Relaxed structures from a DFT study of C on La's site in La2O3 (P-3m1)

They can include metastable forms and reference structures, such as a clean host or a free molecule. Learned potentials proposed many of the starting structures, and made any amorphous part.

A periodic cell (CLa47O72, charge +1), relaxed in HSE06:
120
Lattice="0 13.5758 0 11.757 -6.7879 0 0 -6.7879 -12.2783" pbc="T T T"
O 1.962 -6.935 -11.549
C 1.961 -5.644 -11.527
O 0.841 -4.997 -11.54
O 3.08 -4.995 -11.541
O 1.96 -1.046 -11.466
O 5.949 -7.957 -11.43
O 9.827 -7.928 -11.361
O 11.754 -4.493 -11.385
O 9.728 -1.169 -11.43
O 5.851 -1.14 -11.361
O 3.924 2.295 -11.385
O 7.815 -4.558 -11.348
O 7.863 2.23 -11.348
La 7.869 -9.075 -10.756
La 7.809 -2.287 -10.756
La 1.96 1.167 -10.762
La 5.836 -5.742 -10.679
La 9.812 -5.653 -10.741
La 0.1 -2.24 -10.69
La 3.821 -2.241 -10.691
La 11.703 -2.2 -10.689
La 9.842 1.046 -10.679
La 5.866 1.135 -10.741
La 3.975 4.588 -10.689
O 10.083 -10.342 -9.389
O 5.595 -3.554 -9.388
O 1.96 3.739 -9.425
O 9.899 -3.369 -9.269
O 0.016 -0.068 -9.278
O 3.904 -0.068 -9.278
O 5.779 3.419 -9.269
O 7.768 -6.764 -9.228
O 1.96 -2.991 -9.174
O 7.91 0.024 -9.228
O 4.218 -6.955 -9.145
O 11.46 -0.167 -9.145
La 1.96 5.722 -7.772
La 9.814 -7.923 -7.729
La 7.823 -4.593 -7.694
La 3.919 -4.52 -7.722
La 11.72 -4.484 -7.686
La 1.96 -1.105 -7.682
La 5.864 -1.136 -7.729
La 9.794 -1.135 -7.688
La 7.855 2.194 -7.693
La 3.957 2.304 -7.686
La 5.884 5.652 -7.688
La 0.002 9.056 -7.722
O 7.789 -2.342 -7.154
O 1.96 1.245 -7.15
O 7.889 4.446 -7.154
O 9.805 -5.666 -7.087
O 5.872 1.122 -7.087
O 1.96 7.979 -7.111
O 11.734 -9.044 -7.021
O 5.875 -5.633 -6.997
O 3.944 -2.257 -7.021
O 9.803 1.155 -6.997
O 0.035 4.514 -7.026
O 3.886 4.514 -7.026
O 9.721 -7.944 -5.358
O 5.956 -1.156 -5.358
O 1.96 5.766 -5.354
O 7.831 -4.541 -5.258
O 7.847 2.246 -5.258
O 3.922 -4.536 -5.236
O 11.753 -4.532 -5.213
O 1.96 -1.068 -5.175
O 9.757 -1.134 -5.227
O 3.925 2.256 -5.213
O 11.756 2.252 -5.236
O 5.92 5.654 -5.227
La 11.701 -9.03 -4.62
La 5.87 -5.658 -4.576
La 9.779 -5.716 -4.604
La 7.836 -2.3 -4.613
La 3.977 -2.243 -4.62
La 5.899 1.072 -4.605
La 9.808 1.13 -4.576
La 1.96 1.178 -4.606
La 7.841 4.488 -4.613
La 0.05 4.584 -4.628
La 3.871 4.584 -4.628
La 1.96 7.958 -4.609
O 11.431 -6.947 -3.161
O 4.247 -0.16 -3.161
O 1.96 3.737 -3.206
O 5.865 -3.347 -3.06
O 9.812 3.441 -3.061
O 9.824 -3.454 -3.027
O 7.767 0.015 -3.012
O 5.854 3.334 -3.027
O 0.007 6.737 -3.046
O 3.914 6.737 -3.045
O 7.91 6.803 -3.012
O 1.96 10.256 -3.048
O 1.96 1.138 -2.064
La 1.961 -1.149 -1.76
La 11.731 -4.516 -1.749
La 3.947 2.272 -1.75
La 5.89 -1.13 -1.563
La 1.96 5.667 -1.582
La 9.788 5.658 -1.563
La 7.889 -4.557 -1.511
La 9.835 -1.155 -1.519
La 7.789 2.231 -1.511
La 5.843 5.633 -1.519
La 0 9.103 -1.525
La 3.921 9.102 -1.525
O 7.888 -2.297 -0.883
O 9.802 1.132 -0.892
O 7.79 4.491 -0.884
O 5.876 7.92 -0.892
O 1.96 7.979 -0.918
O 9.919 -5.599 -0.786
O 3.814 -2.19 -0.814
O 5.759 1.189 -0.786
O 0.008 4.403 -0.819
O 3.913 4.403 -0.82
O 0.107 11.386 -0.814

A periodic cell (CLa47O72, charge -3, net moment 2 μB), relaxed in HSE06:
120
Lattice="0 13.5758 0 11.757 -6.7879 0 0 -6.7879 -12.2783" pbc="T T T"
O 5.876 -7.87 -11.397
O 9.837 -7.908 -11.405
O 11.754 -4.59 -11.446
O 3.964 -4.527 -11.421
O 7.868 -4.516 -11.419
O 9.793 -1.172 -11.422
O 1.915 -1.119 -11.387
O 5.888 -1.08 -11.379
O 3.885 2.27 -11.408
O 7.804 2.258 -11.429
O 1.985 5.625 -11.438
O 0 -4.572 -11.348
La 9.812 -5.663 -10.752
La 0.021 4.454 -10.803
La 7.851 -9.043 -10.73
La 2.015 -5.638 -10.724
La 5.908 -5.634 -10.727
La 3.907 -2.253 -10.72
La 7.83 -2.248 -10.714
La 1.941 1.121 -10.748
La 9.74 1.142 -10.721
La 5.852 1.161 -10.727
La 3.941 4.543 -10.725
La 11.754 -9.128 -10.63
O 2.229 -3.269 -9.35
O 9.507 -10.012 -9.326
O 5.82 3.425 -9.253
C 0.067 6.585 -9.334
O 3.93 -6.787 -9.24
O 11.749 -6.807 -9.199
O 7.795 -6.741 -9.225
O 9.806 -3.526 -9.215
O 5.953 -3.355 -9.246
O 3.958 0.047 -9.223
O 7.875 0.009 -9.236
O 1.94 3.307 -9.21
O 11.345 0.772 -8.688
La 9.826 -7.987 -7.667
La 3.836 -4.523 -7.672
La 7.852 -4.541 -7.7
La 11.743 -4.545 -7.689
La 1.923 -1.198 -7.668
La 5.887 -1.124 -7.689
La 3.905 2.232 -7.701
La 5.873 5.677 -7.689
La 9.786 -1.089 -7.576
La 7.894 2.29 -7.645
La 1.986 5.628 -7.589
O 9.789 -5.692 -7.014
O 5.858 -5.633 -7.045
O 7.841 -2.271 -7.018
O 11.751 -2.288 -6.961
O 3.944 -2.246 -7.017
O 1.958 1.096 -7.027
O 5.889 1.146 -7.044
O 3.939 4.497 -7.019
O 7.806 4.557 -6.991
O 11.756 -8.941 -6.929
O 2.135 7.783 -6.892
O 9.48 0.995 -6.753
O 5.902 -1.114 -5.263
O 5.839 5.692 -5.255
O 9.773 -7.928 -5.198
O 11.755 -4.581 -5.247
O 3.93 -4.486 -5.214
O 7.842 -4.534 -5.245
O 1.985 -1.145 -5.212
O 3.905 2.249 -5.246
O 1.963 5.583 -5.161
O 9.801 -1.205 -5.135
O 7.761 2.339 -5.146
La 11.754 -9.042 -4.619
La 9.795 -5.672 -4.58
La 5.863 -5.641 -4.593
La 7.816 -2.279 -4.564
La 3.942 -2.249 -4.563
La 1.954 1.11 -4.584
La 5.869 1.13 -4.588
La 3.942 4.507 -4.556
La 2.007 7.874 -4.604
La 11.756 -2.326 -4.529
La 9.691 1.095 -4.53
La 7.802 4.568 -4.544
O 11.744 2.222 -4.336
O 5.913 -3.375 -3.096
O 0.011 -0.005 -3.075
O 3.944 0.009 -3.065
O 7.788 0.001 -3.117
O 5.799 3.448 -3.054
O 3.938 6.803 -3.11
O 7.799 6.809 -3.061
O 9.82 -3.472 -3.039
O 1.946 3.323 -3.037
O 9.55 3.537 -2.95
O 2.205 10.313 -2.964
O 0.011 6.468 -2.906
La 0.001 9.016 -1.706
La 7.835 -4.533 -1.558
La 1.996 -1.164 -1.561
La 3.923 2.271 -1.551
La 7.846 2.315 -1.559
La 9.773 5.618 -1.552
La 3.898 9.088 -1.566
La 9.862 -1.175 -1.529
La 5.907 -1.101 -1.54
La 0.002 2.205 -1.509
La 1.897 5.623 -1.527
La 5.845 5.688 -1.528
O 9.804 1.128 -0.992
O 1.944 7.917 -0.964
O 0.007 11.256 -0.98
O 9.777 -5.671 -0.883
O 7.848 -2.264 -0.922
O 3.987 -2.241 -0.86
O 1.984 1.124 -0.868
O 5.893 1.152 -0.912
O 3.904 4.535 -0.893
O 7.773 4.558 -0.851
O 5.859 7.943 -0.902
O 0.001 4.424 -0.789

A periodic cell (CLa47O72, charge +1), relaxed in DD-r2SCAN (22.5% exact exchange):
120
Lattice="0 13.59 0 11.7693 -6.795 0 0 -6.795 -12.2225" pbc="T T T"
O 1.961 -6.942 -11.465
O 0.844 -5.006 -11.46
O 3.078 -5.007 -11.46
O 5.946 -7.959 -11.358
C 1.961 -5.653 -11.445
O 9.746 -1.164 -11.358
O 1.961 -1.053 -11.389
O 9.841 -7.935 -11.286
O 7.819 -4.562 -11.276
O 11.763 -4.491 -11.31
O 5.851 -1.14 -11.286
O 7.873 2.233 -11.276
O 3.929 2.304 -11.31
La 7.874 -9.081 -10.677
La 9.818 -5.657 -10.669
La 7.818 -2.286 -10.677
La 5.874 1.138 -10.669
La 1.961 1.171 -10.683
La 5.835 -5.741 -10.617
La 0.098 -2.25 -10.626
La 3.825 -2.25 -10.626
La 11.721 -2.195 -10.626
La 9.857 1.054 -10.617
La 3.971 4.6 -10.626
O 1.961 3.709 -9.353
O 10.067 -10.337 -9.322
O 5.625 -3.542 -9.322
O 7.776 -6.777 -9.177
O 9.893 -3.363 -9.212
O 0.024 -0.059 -9.214
O 3.899 -0.059 -9.214
O 7.916 0.018 -9.177
O 5.798 3.432 -9.212
O 4.2 -6.947 -9.082
O 1.961 -3.022 -9.106
O 11.492 -0.153 -9.082
La 9.823 -7.932 -7.689
La 7.827 -4.589 -7.657
La 3.913 -4.529 -7.678
La 5.868 -1.137 -7.689
La 7.865 2.206 -7.657
La 1.961 5.736 -7.724
La 0.009 9.061 -7.678
La 11.737 -4.488 -7.65
La 1.961 -1.105 -7.633
La 9.802 -1.134 -7.641
La 3.955 2.307 -7.65
La 5.89 5.661 -7.641
O 9.814 -5.668 -7.053
O 7.797 -2.338 -7.104
O 5.878 1.127 -7.053
O 1.961 1.243 -7.095
O 7.895 4.457 -7.104
O 11.746 -9.054 -6.979
O 5.881 -5.636 -6.957
O 3.946 -2.259 -6.979
O 9.811 1.158 -6.957
O 0.032 4.52 -6.985
O 3.89 4.52 -6.985
O 1.961 7.985 -7.046
O 9.735 -7.948 -5.313
O 5.957 -1.153 -5.314
O 1.961 5.767 -5.304
O 3.927 -4.54 -5.192
O 7.838 -4.543 -5.219
O 11.763 -4.534 -5.173
O 9.77 -1.131 -5.186
O 3.929 2.261 -5.172
O 7.854 2.252 -5.219
O 11.765 2.255 -5.192
O 5.922 5.664 -5.186
O 1.961 -1.073 -5.13
La 11.713 -9.042 -4.582
La 9.787 -5.716 -4.574
La 7.846 -2.298 -4.57
La 3.979 -2.247 -4.582
La 5.905 1.079 -4.574
La 1.961 1.18 -4.565
La 7.846 4.497 -4.57
La 0.045 4.587 -4.59
La 3.878 4.587 -4.59
La 1.961 7.968 -4.559
La 5.878 -5.661 -4.535
La 9.814 1.134 -4.535
O 1.961 3.715 -3.169
O 11.463 -6.94 -3.128
O 4.229 -0.145 -3.128
O 5.874 -3.35 -3.026
O 9.825 -3.442 -3.008
O 7.78 0.013 -2.986
O 5.867 3.353 -3.008
O 9.818 3.445 -3.026
O 0.008 6.749 -3.008
O 3.915 6.749 -3.009
O 7.912 6.808 -2.986
O 1.961 10.252 -3.025
O 1.961 1.139 -2.003
La 11.748 -4.523 -1.735
La 1.961 -1.143 -1.747
La 3.944 2.272 -1.735
La 1.961 5.674 -1.558
La 7.893 -4.555 -1.495
La 9.841 -1.155 -1.503
La 5.894 -1.128 -1.543
La 7.799 2.24 -1.495
La 5.85 5.64 -1.503
La 9.798 5.667 -1.543
La 0 9.109 -1.508
La 3.922 9.109 -1.508
O 7.891 -2.294 -0.863
O 9.809 1.135 -0.875
O 7.8 4.501 -0.863
O 5.883 7.93 -0.875
O 1.961 7.985 -0.895
O 9.928 -5.601 -0.773
O 3.815 -2.19 -0.799
O 5.764 1.194 -0.773
O 0.007 4.406 -0.801
O 3.915 4.406 -0.801
O 0.107 11.4 -0.799

A periodic cell (CLa47O72, charge -3, net moment 2 μB), relaxed in DD-r2SCAN (22.5% exact exchange):
120
Lattice="0 13.59 0 11.7693 -6.795 0 0 -6.795 -12.2225" pbc="T T T"
O 3.972 -4.537 -11.358
O 7.878 -4.525 -11.353
O 9.807 -1.17 -11.36
O 0 2.195 -11.388
O 7.81 2.258 -11.37
O 1.988 5.63 -11.378
O 5.88 -7.886 -11.335
O 9.85 -7.923 -11.343
O 0.003 -4.578 -11.296
O 1.921 -1.127 -11.325
O 5.901 -1.089 -11.317
O 3.894 2.266 -11.341
La 7.857 -9.055 -10.673
La 9.826 -5.678 -10.695
La 2.015 -5.64 -10.657
La 5.914 -5.645 -10.666
La 3.918 -2.258 -10.662
La 7.849 -2.253 -10.654
La 1.945 1.114 -10.689
La 5.864 1.156 -10.665
La 9.755 1.153 -10.658
La 0.021 4.45 -10.747
La 3.939 4.543 -10.666
La 0 -2.352 -10.566
O 9.528 -10.045 -9.288
O 2.225 -3.285 -9.306
C 0.074 6.591 -9.284
O 3.938 -6.801 -9.188
O 7.815 -6.762 -9.177
O 11.763 -6.808 -9.156
O 9.822 -3.511 -9.17
O 5.952 -3.368 -9.191
O 3.958 0.032 -9.173
O 7.878 0.007 -9.187
O 1.945 3.32 -9.164
O 5.837 3.422 -9.196
O 11.357 0.77 -8.64
La 11.76 -4.551 -7.653
La 7.86 -4.548 -7.662
La 5.897 -1.13 -7.653
La 3.914 2.232 -7.663
La 5.882 5.675 -7.654
La 9.836 -7.995 -7.634
La 3.847 -4.532 -7.637
La 1.931 -1.201 -7.636
La 7.902 2.287 -7.611
La 1.994 5.63 -7.555
La 9.801 -1.094 -7.545
O 9.801 -5.697 -6.982
O 5.87 -5.645 -7.011
O 3.95 -2.253 -6.982
O 7.853 -2.278 -6.984
O 1.963 1.096 -6.994
O 5.895 1.141 -7.008
O 3.948 4.496 -6.982
O 7.819 4.558 -6.957
O 0.001 -2.157 -6.908
O -0.001 4.501 -6.925
O 2.14 7.789 -6.864
O 9.484 0.987 -6.719
O 9.786 -7.937 -5.169
O 3.94 -4.497 -5.179
O 7.851 -4.543 -5.211
O 1.99 -1.149 -5.181
O 5.911 -1.121 -5.226
O 0.001 2.205 -5.211
O 3.913 2.247 -5.211
O 5.849 5.691 -5.219
O 9.816 -1.211 -5.101
O 7.771 2.338 -5.11
O 1.97 5.586 -5.126
La 11.768 -9.061 -4.591
La 5.872 -5.652 -4.561
La 1.96 1.106 -4.553
La 5.879 1.128 -4.554
La 2.004 7.883 -4.573
La 9.807 -5.682 -4.548
La 3.947 -2.257 -4.533
La 7.831 -2.284 -4.531
La 9.711 1.095 -4.498
La 0.003 4.465 -4.499
La 3.947 4.508 -4.522
La 7.816 4.567 -4.514
O 11.758 2.221 -4.338
O 5.916 -3.386 -3.07
O 0.012 -0.009 -3.05
O 7.801 -0.007 -3.087
O 3.946 6.802 -3.079
O 9.827 -3.472 -3.022
O 3.947 0.005 -3.043
O 1.955 3.328 -3.02
O 5.817 3.441 -3.031
O 7.813 6.812 -3.04
O 2.186 10.305 -2.955
O 9.586 3.527 -2.941
O 0.015 6.499 -2.898
La 0.005 9.021 -1.701
La 7.843 -4.541 -1.552
La 1.996 -1.165 -1.553
La 7.856 2.309 -1.552
La 3.905 9.088 -1.557
La 9.871 -1.178 -1.524
La 5.912 -1.109 -1.533
La 0.005 2.208 -1.505
La 3.93 2.267 -1.542
La 1.907 5.627 -1.521
La 9.791 5.626 -1.545
La 5.857 5.688 -1.521
O 9.815 1.124 -0.98
O 1.951 7.919 -0.952
O 0.009 11.265 -0.971
O 9.79 -5.676 -0.88
O 3.987 -2.251 -0.859
O 7.856 -2.269 -0.915
O 1.988 1.123 -0.863
O 5.902 1.147 -0.903
O 3.913 4.534 -0.887
O 5.867 7.944 -0.894
O 0.004 4.431 -0.79
O 7.792 4.556 -0.849

A periodic cell (CLa47O72, charge +1), relaxed in r2SCAN:
120
Lattice="0 13.632 0 11.8057 -6.816 0 0 -6.816 -12.2535" pbc="T T T"
O 1.967 -6.97 -11.487
C 1.967 -5.67 -11.468
O 0.842 -5.019 -11.482
O 3.093 -5.02 -11.482
O 5.963 -7.982 -11.386
O 9.777 -1.166 -11.386
O 1.967 -1.058 -11.418
O 9.871 -7.96 -11.315
O 7.843 -4.576 -11.305
O 11.799 -4.505 -11.339
O 5.869 -1.144 -11.315
O 7.897 2.24 -11.305
O 3.941 2.311 -11.339
La 7.897 -9.109 -10.702
La 9.849 -5.674 -10.695
La 0.098 -2.259 -10.653
La 3.837 -2.259 -10.652
La 7.843 -2.293 -10.702
La 11.759 -2.201 -10.653
La 5.891 1.142 -10.695
La 1.967 1.174 -10.708
La 3.981 4.615 -10.652
La 5.85 -5.757 -10.643
La 9.89 1.059 -10.643
O 1.967 3.721 -9.378
O 10.099 -10.37 -9.346
O 5.642 -3.554 -9.346
O 7.798 -6.798 -9.198
O 9.926 -3.372 -9.236
O 0.026 -0.061 -9.239
O 3.909 -0.061 -9.239
O 7.942 0.018 -9.198
O 5.815 3.444 -9.236
O 4.213 -6.968 -9.103
O 1.967 -3.031 -9.129
O 11.527 -0.152 -9.103
La 9.853 -7.957 -7.711
La 7.851 -4.604 -7.679
La 3.926 -4.542 -7.7
La 11.773 -4.5 -7.672
La 1.967 -1.108 -7.654
La 5.887 -1.141 -7.711
La 9.832 -1.137 -7.662
La 7.889 2.212 -7.679
La 3.968 2.316 -7.672
La 5.909 5.679 -7.662
La 1.967 5.754 -7.746
La 0.008 9.09 -7.7
O 9.844 -5.686 -7.072
O 7.821 -2.346 -7.121
O 5.896 1.13 -7.072
O 1.967 1.247 -7.112
O 7.919 4.47 -7.121
O 1.967 8.011 -7.066
O 11.781 -9.082 -6.997
O 5.898 -5.654 -6.974
O 3.959 -2.266 -6.997
O 9.842 1.163 -6.974
O 0.033 4.535 -7.003
O 3.901 4.535 -7.003
O 9.764 -7.973 -5.328
O 5.976 -1.157 -5.328
O 1.967 5.787 -5.319
O 3.939 -4.553 -5.205
O 7.862 -4.558 -5.232
O 11.799 -4.548 -5.188
O 9.8 -1.134 -5.198
O 3.942 2.268 -5.188
O 7.878 2.258 -5.232
O 11.801 2.263 -5.205
O 5.941 5.682 -5.198
O 1.967 -1.076 -5.144
La 11.749 -9.069 -4.592
La 9.818 -5.734 -4.584
La 3.992 -2.253 -4.592
La 7.869 -2.306 -4.581
La 5.923 1.082 -4.584
La 1.967 1.185 -4.58
La 7.871 4.51 -4.581
La 0.045 4.602 -4.6
La 3.889 4.602 -4.6
La 1.967 7.993 -4.569
La 5.896 -5.678 -4.545
La 9.845 1.138 -4.545
O 1.967 3.728 -3.181
O 11.496 -6.961 -3.138
O 4.244 -0.145 -3.138
O 9.854 -3.454 -3.012
O 5.893 -3.359 -3.035
O 7.802 0.012 -2.992
O 5.886 3.362 -3.012
O 9.847 3.457 -3.035
O 0.01 6.77 -3.017
O 3.925 6.77 -3.017
O 7.939 6.828 -2.992
O 1.967 10.283 -3.03
O 1.967 1.142 -2.006
La 11.783 -4.536 -1.738
La 1.967 -1.148 -1.75
La 3.957 2.28 -1.738
La 1.967 5.692 -1.565
La 7.918 -4.569 -1.501
La 9.872 -1.159 -1.509
La 5.913 -1.132 -1.549
La 7.822 2.247 -1.501
La 5.869 5.657 -1.509
La 9.827 5.684 -1.549
La 0 9.138 -1.514
La 3.934 9.138 -1.513
O 7.916 -2.301 -0.864
O 9.84 1.138 -0.879
O 7.824 4.515 -0.864
O 1.967 8.01 -0.896
O 5.901 7.954 -0.879
O 9.958 -5.619 -0.776
O 3.828 -2.197 -0.803
O 5.782 1.197 -0.776
O 0.007 4.421 -0.805
O 3.928 4.421 -0.805
O 0.106 11.435 -0.803

A periodic cell (CLa47O72, charge -3, net moment 2 μB), relaxed in r2SCAN:
120
Lattice="0 13.632 0 11.8057 -6.816 0 0 -6.816 -12.2535" pbc="T T T"
O 5.899 -7.911 -11.363
O 9.881 -7.948 -11.369
O 3.982 -4.554 -11.385
O 7.901 -4.54 -11.382
O 9.832 -1.175 -11.393
O 1.925 -1.13 -11.352
O -0.001 2.204 -11.416
O 3.905 2.273 -11.37
O 7.835 2.262 -11.398
O 1.996 5.647 -11.406
O 0.001 -4.592 -11.323
O 5.917 -1.093 -11.344
La 0.018 4.469 -10.767
La 7.883 -9.085 -10.697
La 2.019 -5.657 -10.677
La 5.931 -5.663 -10.691
La 9.855 -5.695 -10.718
La 3.927 -2.266 -10.686
La 7.872 -2.262 -10.68
La 1.95 1.118 -10.713
La 5.881 1.16 -10.69
La 9.786 1.154 -10.681
La 3.951 4.557 -10.69
La -0.001 -2.361 -10.589
O 9.56 -10.079 -9.314
O 2.228 -3.295 -9.331
C 0.064 6.612 -9.311
O 3.95 -6.823 -9.21
O 7.84 -6.783 -9.199
O 11.799 -6.827 -9.176
O 9.849 -3.522 -9.192
O 5.969 -3.38 -9.213
O 3.968 0.033 -9.195
O 7.907 0.007 -9.207
O 1.953 3.329 -9.183
O 5.856 3.43 -9.219
O 11.454 0.797 -8.652
La 9.867 -8.018 -7.656
La 7.885 -4.562 -7.683
La 11.796 -4.566 -7.675
La 3.862 -4.545 -7.658
La 1.936 -1.204 -7.657
La 5.913 -1.134 -7.675
La 3.925 2.239 -7.684
La 5.9 5.693 -7.675
La 9.828 -1.1 -7.568
La 7.925 2.293 -7.634
La 2 5.647 -7.578
O 5.889 -5.663 -7.028
O 9.832 -5.715 -6.999
O 3.962 -2.259 -7
O 7.876 -2.285 -7.002
O 1.968 1.099 -7.011
O 5.914 1.144 -7.026
O 3.958 4.511 -7
O 7.843 4.572 -6.977
O 11.803 -2.3 -6.946
O 0 -2.169 -6.929
O 2.148 7.815 -6.883
O 9.532 0.999 -6.75
O 9.817 -7.962 -5.183
O 7.876 -4.556 -5.223
O 3.953 -4.51 -5.193
O 1.994 -1.153 -5.195
O 5.928 -1.124 -5.24
O 0 2.214 -5.226
O 3.924 2.254 -5.224
O 5.868 5.708 -5.233
O 9.844 -1.213 -5.119
O 7.797 2.342 -5.13
O 1.975 5.603 -5.142
La 11.804 -9.09 -4.603
La 5.891 -5.671 -4.569
La 9.838 -5.699 -4.558
La 1.965 1.11 -4.562
La 5.897 1.131 -4.563
La 2.012 7.906 -4.584
La 3.959 -2.263 -4.543
La 7.854 -2.291 -4.539
La 9.743 1.099 -4.514
La 0.001 4.479 -4.511
La 3.958 4.521 -4.531
La 7.839 4.58 -4.525
O 11.795 2.227 -4.358
O 5.934 -3.395 -3.078
O 0.011 -0.006 -3.059
O 3.959 0.004 -3.051
O 7.824 -0.006 -3.097
O 3.959 6.821 -3.089
O 9.859 -3.483 -3.031
O 1.959 3.338 -3.028
O 5.836 3.45 -3.042
O 7.837 6.832 -3.049
O 2.192 10.336 -2.96
O 9.616 3.535 -2.947
O 0.013 6.519 -2.904
La 0.004 9.05 -1.701
La 7.867 -4.555 -1.556
La 2.001 -1.169 -1.557
La 7.88 2.314 -1.558
La 9.819 5.643 -1.551
La 3.916 9.116 -1.563
La 9.902 -1.181 -1.529
La 5.93 -1.113 -1.538
La 0.004 2.214 -1.509
La 3.94 2.272 -1.547
La 1.911 5.644 -1.526
La 5.874 5.705 -1.526
O 9.845 1.127 -0.98
O 1.956 7.944 -0.954
O 0.008 11.301 -0.973
O 9.819 -5.694 -0.88
O 3.999 -2.258 -0.86
O 7.881 -2.277 -0.917
O 1.993 1.126 -0.863
O 5.919 1.151 -0.905
O 3.924 4.547 -0.89
O 7.813 4.569 -0.852
O 5.885 7.969 -0.897
O 0.003 4.444 -0.791
